Relaxed structures: Imma BaPbO3(001) on Pn-3m Cu2O(110)

1 cell of BaPbO3(001) on 2 of Cu2O(110), with [100] along [1-10]; the film is strained by −0.3% and −0.5% in the plane and +0.4% along its normal. The learned potential PET-MAD placed the film on the substrate, for up to three pairs of terminations. DFT then relaxed up to 6 Å on each side of the interface, with the rest of the substrate held and the rest of the film rigid, and the same atoms of each slab alone.

The interface (16 Ba, 64 Cu, 80 O and 16 Pb atoms), relaxed in r2SCAN+rVV10:
176
Lattice="0 5.996 0 -8.4796 0 0 0 0 60.48" pbc="T T F"
Cu -6.662 3.002 6.535
Cu -2.422 3.002 6.535
O -6.235 0.005 7.218
O -1.995 0.005 7.218
O -8.43 3.002 7.188
O -4.191 3.002 7.188
Cu -5.117 1.411 7.346
Cu -0.877 1.411 7.346
Cu -5.115 4.595 7.35
Cu -0.875 4.595 7.35
Cu -7.337 0.005 8.664
Cu -3.097 0.005 8.664
Cu -7.556 2.997 8.851
Cu -3.316 2.997 8.851
O -8.429 0.005 10.164
O -4.189 0.005 10.164
Cu -5.24 1.518 10.207
Cu -1 1.518 10.207
O -6.327 3.004 10.231
O -2.087 3.004 10.231
Cu -5.236 4.486 10.202
Cu -0.996 4.486 10.202
Cu -7.42 0 11.686
Cu -3.18 0 11.686
Cu -7.42 2.998 11.686
Cu -3.18 2.998 11.686
O -6.36 0 13.185
O -2.12 0 13.185
Cu -5.3 1.499 13.185
Cu -1.06 1.499 13.185
O -4.24 2.998 13.185
O 0 2.998 13.185
Cu -5.3 4.497 13.185
Cu -1.06 4.497 13.185
Cu -7.42 0 14.684
Cu -3.18 0 14.684
Cu -7.42 2.998 14.684
Cu -3.18 2.998 14.684
O -4.24 0 16.183
O 0 0 16.183
Cu -5.3 1.499 16.183
Cu -1.06 1.499 16.183
O -6.36 2.998 16.183
O -2.12 2.998 16.183
Cu -5.3 4.497 16.183
Cu -1.06 4.497 16.183
Cu -7.42 0 17.682
Cu -3.18 0 17.682
Cu -7.42 2.998 17.682
Cu -3.18 2.998 17.682
O -6.36 0 19.181
O -2.12 0 19.181
Cu -5.3 1.499 19.181
Cu -1.06 1.499 19.181
O -4.24 2.998 19.181
O 0 2.998 19.181
Cu -5.3 4.497 19.181
Cu -1.06 4.497 19.181
Cu -7.42 0 20.68
Cu -3.18 0 20.68
Cu -7.42 2.998 20.68
Cu -3.18 2.998 20.68
O -4.24 0 22.179
O 0 0 22.179
Cu -5.3 1.499 22.179
Cu -1.06 1.499 22.179
O -6.36 2.998 22.179
O -2.12 2.998 22.179
Cu -5.3 4.497 22.179
Cu -1.06 4.497 22.179
Cu -7.42 0 23.678
Cu -3.18 0 23.678
Cu -7.42 2.998 23.678
Cu -3.18 2.998 23.678
O -6.215 5.929 25.044
O -2.083 0.085 25.132
Cu -1.042 1.604 25.146
Cu -5.197 4.407 25.135
Cu -1.003 4.59 25.133
Cu -5.185 1.445 25.155
O -8.429 3.085 25.207
O -4.12 2.927 25.26
Cu -7.424 0.111 26.403
Cu -3.336 5.896 26.484
Cu -7.578 2.971 26.851
Cu -3.22 3.116 26.868
O -0.277 0.278 27.623
O -4.599 5.777 27.82
Cu -1.416 4.824 27.963
Cu -1.225 1.856 28.115
Cu -5.632 4.273 28.058
Cu -5.683 1.301 28.195
O -6.706 2.838 28.443
O -2.316 3.322 28.436
Cu -3.242 0.418 28.99
Cu -7.692 5.671 29.017
O -1.684 1.029 29.83
O -4.895 1.246 30.079
O -7.154 5.181 30.694
Ba -7.266 2.435 31.302
Pb -0.99 5.466 31.333
Pb -5.175 5.55 31.421
Ba -3.07 2.574 31.462
O -3.131 5.249 31.767
O -5.487 3.812 32.733
O -0.607 0.919 32.843
O -0.706 3.824 32.791
O -5.654 0.875 32.979
O -3.103 2.348 34.036
Pb -5.223 2.429 34.445
Pb -0.955 2.414 34.428
Ba -7.365 5.38 34.461
Ba -3.086 5.429 34.531
O -7.322 2.519 34.822
O -4.894 0.936 35.96
O -1.27 0.927 35.955
O -4.894 3.936 35.959
O -1.274 3.928 35.96
O -7.324 5.425 37.079
Ba -7.321 2.434 37.519
Ba -3.082 2.433 37.468
Pb -5.202 5.431 37.494
Pb -0.963 5.433 37.495
O -3.082 5.432 37.905
O -5.514 0.93 39.027
O -0.654 0.938 39.026
O -5.509 3.925 39.023
O -0.654 3.934 39.027
O -3.084 2.427 40.146
Ba -7.322 5.431 40.535
Pb -5.203 2.435 40.562
Pb -0.962 2.433 40.561
Ba -3.082 5.432 40.586
O -7.322 2.434 40.972
O -4.894 0.936 42.094
O -1.27 0.927 42.09
O -4.894 3.936 42.093
O -1.274 3.928 42.094
O -7.324 5.425 43.214
Ba -3.082 2.433 43.602
Pb -5.202 5.431 43.628
Pb -0.963 5.433 43.629
Ba -7.321 2.434 43.653
O -3.082 5.432 44.039
O -5.514 0.93 45.161
O -0.654 0.938 45.16
O -5.509 3.925 45.157
O -0.654 3.934 45.162
O -3.084 2.427 46.281
Pb -5.203 2.435 46.696
Pb -0.962 2.433 46.695
Ba -7.322 5.431 46.67
Ba -3.082 5.432 46.72
O -7.322 2.434 47.106
O -4.894 0.936 48.229
O -1.27 0.927 48.224
O -4.894 3.936 48.227
O -1.274 3.928 48.229
O -7.323 5.561 49.391
Ba -7.324 2.355 49.732
Ba -3.083 2.436 49.777
Pb -5.2 5.427 49.771
Pb -0.965 5.426 49.771
O -3.082 5.388 50.21
O -5.505 3.744 51.051
O -0.666 3.742 51.052
O -5.407 0.805 51.522
O -0.759 0.805 51.525
O -3.083 2.132 52.659
Pb -5.251 2.53 52.804
Pb -0.911 2.53 52.805
Ba -7.321 5.357 52.945
Ba -3.081 5.408 52.882
O -7.321 2.013 53.278
O -5.136 4.231 53.927
O -1.025 4.23 53.928

The strained slab of Imma BaPbO3(001) alone (16 Ba, 48 O and 16 Pb atoms), relaxed in r2SCAN+rVV10:
80
Lattice="0 5.996 0 -8.4796 0 0 0 0 38.4" pbc="T T F"
O -5.123 1.247 7.365
O -1.028 1.245 7.364
O -7.316 5.082 8.062
Ba -7.316 2.384 8.338
Ba -3.075 2.438 8.418
Pb -5.239 5.561 8.5
Pb -0.914 5.559 8.498
O -3.077 5.161 8.678
O -5.41 3.841 9.8
O -0.745 3.84 9.797
O -5.494 0.791 10.245
O -0.663 0.79 10.244
O -3.077 2.409 11.114
Pb -5.197 2.458 11.526
Pb -0.957 2.457 11.526
Ba -7.318 5.375 11.549
Ba -3.077 5.461 11.517
O -7.317 2.588 11.926
O -4.888 0.96 13.066
O -1.264 0.951 13.062
O -4.888 3.96 13.065
O -1.269 3.951 13.066
O -7.318 5.448 14.186
Ba -7.316 2.457 14.625
Ba -3.076 2.457 14.574
Pb -5.196 5.455 14.6
Pb -0.957 5.456 14.601
O -3.076 5.456 15.011
O -5.508 0.953 16.134
O -0.648 0.962 16.132
O -5.503 3.949 16.129
O -0.648 3.958 16.134
O -3.078 2.45 17.253
Ba -7.316 5.455 17.642
Pb -5.197 2.458 17.668
Pb -0.956 2.457 17.667
Ba -3.076 5.455 17.692
O -7.316 2.458 18.078
O -4.888 0.96 19.201
O -1.264 0.951 19.196
O -4.888 3.96 19.2
O -1.269 3.951 19.201
O -7.318 5.448 20.32
Ba -3.076 2.457 20.709
Pb -5.196 5.455 20.734
Pb -0.957 5.456 20.735
Ba -7.316 2.457 20.759
O -3.076 5.456 21.145
O -5.508 0.953 22.268
O -0.648 0.962 22.267
O -5.503 3.949 22.263
O -0.648 3.958 22.268
O -3.078 2.45 23.387
Pb -5.197 2.458 23.803
Pb -0.956 2.457 23.802
Ba -7.316 5.455 23.776
Ba -3.076 5.455 23.826
O -7.316 2.458 24.213
O -4.888 0.96 25.335
O -1.264 0.951 25.33
O -4.888 3.96 25.334
O -1.269 3.951 25.335
O -7.317 5.584 26.497
Ba -7.318 2.379 26.838
Ba -3.077 2.46 26.883
Pb -0.96 5.449 26.878
Pb -5.194 5.451 26.878
O -3.076 5.412 27.317
O -5.499 3.768 28.157
O -0.66 3.766 28.158
O -5.402 0.829 28.628
O -0.753 0.829 28.631
O -3.077 2.155 29.765
Pb -5.245 2.554 29.91
Pb -0.905 2.553 29.911
Ba -3.075 5.432 29.988
Ba -7.315 5.38 30.051
O -7.315 2.037 30.384
O -5.13 4.254 31.033
O -1.019 4.254 31.034
